Relaxed surfaces of SrPtSn3 (I4mm)

Miller indices refer to the conventional cell with roughly a = 4.8 Å, c = 10.8 Å. A slab's termination, or an adsorbate's site, needn't be the most stable one. Unless it was free, the lattice is the bulk crystal's, which may come from another functional.

A (112) slab (5 Pt, 15 Sn and 5 Sr atoms), relaxed in r2SCAN with the first 7 atoms held:
25
Lattice="6.5532 0 0 0 6.8601 0 0 0 28.4525" pbc="T T F"
Pt 4.376 3.43 11.985
Sn 0.363 0 13.545
Sn 4.449 1.715 14.043
Sr 1.155 3.43 14.032
Sn 4.449 5.145 14.043
Pt 2.58 0 14.907
Sn 5.121 3.43 16.468
Sn 3.747 0 7.717
Sn 1.376 1.705 8.127
Sn 1.376 5.155 8.127
Sr 4.74 3.43 8.417
Pt 6.003 0 9.066
Sn 2.146 3.43 10.573
Sn 6.244 1.697 11.129
Sn 6.244 5.163 11.129
Sr 2.935 0 11.184
Sr 5.971 0 17.006
Sn 2.687 1.665 17.008
Sn 2.687 5.195 17.008
Pt 0.847 3.43 17.704
Sn 3.2 0 19.662
Sr 4.268 3.43 19.692
Pt 5.721 0 20.033
Sn 0.945 1.891 19.979
Sn 0.945 4.97 19.979

A (101) slab (6 Pt, 18 Sn and 6 Sr atoms), relaxed in r2SCAN with the first 12 atoms held:
30
Lattice="6.5532 0 0 -2.9625 9.0127 0 0 0 28.7476" pbc="T T F"
Sr 4.746 0.72 12.149
Sr -0.012 5.226 12.149
Sn 1.487 2.018 13.27
Sn 3.282 6.525 13.27
Sn 3.954 3.646 14.004
Sn -0.804 8.153 14.004
Pt -0.382 2.763 15.04
Pt 1.413 7.269 15.04
Sn 6.245 0.123 15.494
Sn 1.487 4.629 15.494
Sr 2.951 1.435 16.598
Sr -1.807 5.942 16.598
Sr 6.539 0.024 8.265
Sn 3.22 1.315 8.679
Sn -1.555 5.843 8.681
Sn 0.88 7.394 9.548
Sn -0.908 3.048 9.571
Pt 1.333 2.005 10.573
Pt 3.196 6.627 10.587
Sn 3.152 3.959 10.964
Sn -1.428 8.402 11.13
Sn -0.336 2.697 17.699
Sn 1.601 7.237 17.678
Sn 1.972 4.233 18.6
Sn 0.347 0.03 18.652
Pt -0.351 7.96 19.215
Pt 4.364 3.607 19.253
Sn 4.215 0.985 19.952
Sn -0.392 5.414 20.058
Sr 2.946 6.617 20.626

A (100) slab (6 Pt, 18 Sn and 6 Sr atoms), relaxed in r2SCAN:
30
Lattice="4.8508 0 0 0 11.1676 0 0 0 27.527" pbc="T T F"
Sn 0 8.278 7.446
Sn 2.425 10.143 7.52
Sn 0 2.632 7.702
Sr 2.425 5.535 7.935
Pt 2.425 1.523 8.087
Pt 0 7.297 10.018
Sn 2.425 8.454 10.021
Sn 0 4.673 10.127
Sr 0 11.14 10.076
Sn 2.425 2.875 10.275
Sn 0 8.441 12.451
Sn 2.425 10.276 12.506
Sn 0 2.857 12.626
Sr 2.425 5.649 12.582
Pt 2.425 1.71 12.671
Sr 0 0.065 14.945
Pt 0 7.294 14.856
Sn 2.425 8.441 14.901
Sn 0 4.692 15.021
Sn 2.425 2.857 15.076
Sn 0 8.459 17.252
Sn 2.425 10.257 17.4
Pt 2.425 1.713 17.509
Sn 0 2.871 17.506
Sr 2.425 5.556 17.451
Pt 0 7.107 19.44
Sr 0 11.119 19.592
Sn 2.425 8.216 19.825
Sn 0 4.559 20.007
Sn 2.425 2.694 20.081

A (110) slab (5 Pt, 15 Sn and 5 Sr atoms), relaxed in r2SCAN with the first 10 atoms held:
25
Lattice="6.5532 0 0 -2.9625 5.8453 0 0 0 30.8352" pbc="T T F"
Sn -1.475 2.919 12.845
Sn 0.32 5.842 12.845
Sr 6.541 0.007 14.56
Pt 3.209 2.055 14.56
Sn 0.992 3.416 14.56
Sn -1.475 2.919 16.275
Sn 0.32 5.842 16.275
Sn 5.749 0.494 17.99
Sr 1.783 2.93 17.99
Pt -1.549 4.977 17.99
Sn 0.792 3.539 7.401
Sr -2.826 5.762 8.019
Pt 2.841 2.28 8.329
Sn -1.37 2.891 9.36
Sn 0.393 5.76 9.36
Sr 1.834 2.899 11.122
Pt -1.508 4.952 11.106
Sn 5.77 0.481 11.175
Sn -1.402 2.941 19.71
Sn 0.334 5.766 19.71
Sr 6.439 0.07 21.297
Pt 3.225 2.045 21.292
Sn 1.036 3.389 21.605
Sn -1.559 3.169 22.986
Sn 0.059 5.804 22.986

A (213) slab (6 Pt, 18 Sn and 6 Sr atoms), relaxed in r2SCAN with the first 14 atoms held:
30
Lattice="6.5532 0 0 1.7953 10.6971 0 0 0 26.1766" pbc="T T F"
Pt 6.171 5.563 10.884
Sr 4.746 9.102 10.979
Sn 2.159 1.837 11.449
Sn 6.245 0.052 11.458
Sn 6.245 3.351 12.396
Pt 4.376 1.465 12.759
Sr 2.951 5.004 12.854
Sn 6.245 6.651 13.333
Sn 2.159 8.436 13.323
Sn 6.245 9.95 14.27
Pt 4.376 8.064 14.633
Sr 1.155 0.906 14.728
Sn 4.449 2.553 15.207
Sn 6.916 4.338 15.197
Sn 3.188 8.341 7.661
Sn 5.604 9.992 7.743
Sn 1.46 0.935 8.591
Pt 7.885 9.785 9.014
Sr 4.739 2.49 9.313
Sn 1.476 4.154 9.492
Sn 3.964 6.051 9.467
Sn 1.428 7.479 10.403
Pt 2.637 4.046 16.362
Sn 4.49 5.919 16.358
Sr 7.803 7.494 16.418
Sn 4.92 0.044 17.24
Sn 4.386 8.945 17.205
Pt 0.903 0.184 17.687
Sn 2.78 1.975 18.044
Sr 6.045 3.144 18.096
